Relaxed surfaces of Cs2NiAs2 (Cmcm)

Miller indices refer to the conventional cell with roughly a = 7.2 Å, b = 14.6 Å, c = 6.1 Å. A slab's termination, or an adsorbate's site, needn't be the most stable one. Unless it was free, the lattice is the bulk crystal's, which may come from another functional.

A (010) slab (8 As, 8 Cs and 4 Ni atoms), relaxed in r2SCAN:
20
Lattice="6.1472 0 0 0 7.2152 0 0 0 29.7618" pbc="T T F"
Cs 1.537 0 8.264
As 4.61 1.204 9.917
Cs 1.537 3.608 9.903
As 4.61 6.012 9.917
Ni 0.01 0 11.221
Ni 3.063 0 11.221
As 1.537 1.205 12.543
As 1.537 6.01 12.543
Cs 4.61 3.608 12.612
Cs 4.61 0 14.265
Cs 1.537 3.608 15.497
Cs 1.537 0 17.15
As 4.61 2.402 17.219
As 4.61 4.813 17.219
Ni 3.084 3.608 18.541
Ni 6.137 3.608 18.541
As 1.537 2.404 19.844
As 1.537 4.811 19.844
Cs 4.61 0 19.858
Cs 4.61 3.608 21.498

A (010) slab with CO added as an adsorbate (8 As, 1 C, 8 Cs, 4 Ni and 1 O atoms), relaxed in r2SCAN with the first 10 atoms held:
22
Lattice="6.1472 0 0 0 7.2152 0 0 0 29.7618" pbc="T T F"
Cs 1.537 0 7.014
As 4.61 1.204 8.667
Cs 1.537 3.608 8.653
As 4.61 6.012 8.667
Ni 0.01 0 9.971
Ni 3.063 0 9.971
As 1.537 1.205 11.293
As 1.537 6.01 11.293
Cs 4.61 3.608 11.362
Cs 4.61 0 13.015
Cs 1.542 3.619 14.245
Cs 1.544 0.029 15.782
As 4.616 2.425 16.017
As 4.616 4.813 16.021
Ni 0.101 3.614 17.287
Ni 2.977 3.614 17.278
As 1.544 2.142 18.45
As 1.543 5.097 18.433
Cs 4.62 0.011 18.635
C 1.521 3.627 19.73
Cs 4.589 3.634 20.53
O 1.496 3.635 20.974

A (010) slab with CO added as an adsorbate (8 As, 1 C, 8 Cs, 4 Ni and 1 O atoms), relaxed in r2SCAN with the first 10 atoms held:
22
Lattice="6.1472 0 0 0 7.2152 0 0 0 29.7618" pbc="T T F"
Cs 1.537 0 7.014
As 4.61 1.204 8.667
Cs 1.537 3.608 8.653
As 4.61 6.012 8.667
Ni 0.01 0 9.971
Ni 3.063 0 9.971
As 1.537 1.205 11.293
As 1.537 6.01 11.293
Cs 4.61 3.608 11.362
Cs 4.61 0 13.015
Cs 1.536 3.64 14.24
Cs 1.538 0.057 15.88
As 4.603 2.377 15.958
As 4.609 4.795 15.968
Ni 3.1 3.575 17.295
Ni 6.123 3.563 17.278
As 1.52 4.837 18.467
As 1.535 2.436 18.626
Cs 4.621 0.014 18.694
Cs 4.643 3.688 20.413
C 1.27 5.579 21.234
O 2.32 5.825 21.64

A (010) slab with CO added as an adsorbate (8 As, 1 C, 8 Cs, 4 Ni and 1 O atoms), relaxed in r2SCAN with the first 10 atoms held:
22
Lattice="6.1472 0 0 0 7.2152 0 0 0 29.7618" pbc="T T F"
Cs 1.537 0 7.014
As 4.61 1.204 8.667
Cs 1.537 3.608 8.653
As 4.61 6.012 8.667
Ni 0.01 0 9.971
Ni 3.063 0 9.971
As 1.537 1.205 11.293
As 1.537 6.01 11.293
Cs 4.61 3.608 11.362
Cs 4.61 0 13.015
Cs 1.533 3.612 14.242
Cs 1.551 0.006 15.902
As 4.603 2.4 15.961
As 4.603 4.814 15.966
Ni 3.088 3.602 17.293
Ni 6.124 3.603 17.282
As 1.525 2.406 18.577
As 1.524 4.812 18.56
Cs 4.653 0.008 18.659
Cs 4.616 3.63 20.326
C 1.043 7.081 21.035
O 2.023 7.091 21.619
